Relaxed structures from a DFT study of CO adsorbed on a free monolayer of WS2

They can include metastable forms and reference structures, such as a clean host or a free molecule. Learned potentials proposed many of the starting structures, and made any amorphous part.

A slab (COS32W16), relaxed in r2SCAN+rVV10 with the first atom held:
50
Lattice="12.6823 0 0 -6.3411 10.9832 0 0 0 20" pbc="T T F"
S 1.585 0.915 5
S 4.756 0.914 5.001
S 7.927 0.915 5
S 11.097 0.915 5.001
S 0 3.661 5.001
S 3.17 3.661 5
S 6.341 3.661 5
S 9.512 3.66 5.001
S -1.585 6.406 5
S 1.585 6.407 5.001
S 4.755 6.407 5.001
S 7.926 6.406 5
S -3.17 9.152 5.001
S 0 9.152 5.001
S 3.17 9.152 5.001
S 6.341 9.152 5
W 0 1.83 6.563
W 3.17 1.83 6.562
W 6.342 1.831 6.562
W 9.512 1.83 6.563
W -1.585 4.576 6.563
W 1.585 4.576 6.563
W 4.756 4.576 6.563
W 7.926 4.576 6.563
W -3.171 7.321 6.562
W 0 7.322 6.563
W 3.17 7.322 6.563
W 6.341 7.322 6.563
W -4.756 10.068 6.562
W -1.585 10.067 6.564
W 1.585 10.067 6.563
W 4.756 10.068 6.563
S 1.585 0.915 8.126
S 4.757 0.917 8.123
S 7.926 0.915 8.125
S 11.097 0.915 8.125
S 0 3.66 8.125
S 3.17 3.66 8.125
S 6.341 3.661 8.125
S 9.512 3.661 8.125
S -1.586 6.407 8.125
S 1.585 6.407 8.126
S 4.756 6.406 8.125
S 7.926 6.406 8.125
S -3.172 9.15 8.123
S 0 9.152 8.127
S 3.17 9.152 8.126
S 6.341 9.152 8.125
C -2.103 10.364 11.204
O -3.051 10.909 11.475

A slab (COS32W16), relaxed in r2SCAN+rVV10 with the first atom held:
50
Lattice="12.6823 0 0 -6.3411 10.9832 0 0 0 20" pbc="T T F"
S 1.585 0.915 5
S 4.756 0.915 4.999
S 7.926 0.916 4.999
S 11.097 0.916 4.999
S 0 3.661 4.999
S 3.17 3.661 4.999
S 6.341 3.661 4.999
S 9.511 3.661 4.999
S -1.586 6.407 4.999
S 1.585 6.407 4.999
S 4.755 6.407 4.998
S 7.926 6.407 4.999
S -3.172 9.153 5
S -0.001 9.153 4.999
S 3.17 9.153 4.998
S 6.342 9.153 5
W -0.001 1.831 6.562
W 3.171 1.831 6.561
W 6.341 1.831 6.561
W 9.511 1.831 6.561
W -1.586 4.577 6.561
W 1.585 4.577 6.561
W 4.755 4.577 6.561
W 7.926 4.577 6.561
W -3.171 7.323 6.561
W 0 7.323 6.561
W 3.17 7.322 6.561
W 6.341 7.322 6.561
W -4.756 10.068 6.563
W -1.586 10.068 6.561
W 1.585 10.068 6.561
W 4.755 10.069 6.561
S 1.586 0.917 8.123
S 4.756 0.915 8.124
S 7.926 0.916 8.123
S 11.096 0.916 8.124
S -0.001 3.662 8.123
S 3.17 3.662 8.123
S 6.341 3.662 8.123
S 9.511 3.662 8.123
S -1.586 6.407 8.123
S 1.585 6.407 8.123
S 4.755 6.407 8.123
S 7.926 6.407 8.124
S -3.169 9.152 8.124
S 0 9.153 8.123
S 3.17 9.153 8.123
S 6.339 9.152 8.122
C -5.144 10.24 11.255
O -6.034 10.793 11.668

A slab (COS32W16), relaxed in r2SCAN+rVV10 with the first atom held:
50
Lattice="12.6823 0 0 -6.3411 10.9832 0 0 0 20" pbc="T T F"
S 1.585 0.915 5
S 4.755 0.915 4.999
S 7.927 0.915 5
S 11.097 0.915 5
S 0 3.661 5
S 3.17 3.661 5
S 6.341 3.661 5
S 9.511 3.661 5
S -1.585 6.406 5
S 1.585 6.406 5
S 4.756 6.407 5
S 7.926 6.406 5
S -3.171 9.152 4.999
S 0 9.152 5
S 3.171 9.152 5
S 6.341 9.152 5
W 0 1.83 6.563
W 3.171 1.83 6.562
W 6.341 1.829 6.561
W 9.511 1.83 6.562
W -1.586 4.576 6.563
W 1.585 4.576 6.563
W 4.755 4.576 6.562
W 7.927 4.576 6.563
W -3.17 7.322 6.561
W 0 7.322 6.562
W 3.171 7.322 6.562
W 6.34 7.322 6.562
W -4.756 10.067 6.562
W -1.585 10.067 6.562
W 1.585 10.067 6.562
W 4.756 10.068 6.562
S 1.585 0.915 8.124
S 4.756 0.915 8.124
S 7.926 0.915 8.125
S 11.097 0.915 8.125
S 0 3.661 8.125
S 3.17 3.661 8.125
S 6.339 3.659 8.123
S 9.512 3.66 8.126
S -1.586 6.407 8.125
S 1.585 6.407 8.125
S 4.755 6.407 8.125
S 7.927 6.409 8.123
S -3.171 9.152 8.124
S 0 9.152 8.124
S 3.17 9.152 8.125
S 6.341 9.152 8.125
C 7.041 5.076 11.27
O 8.009 4.514 11.4
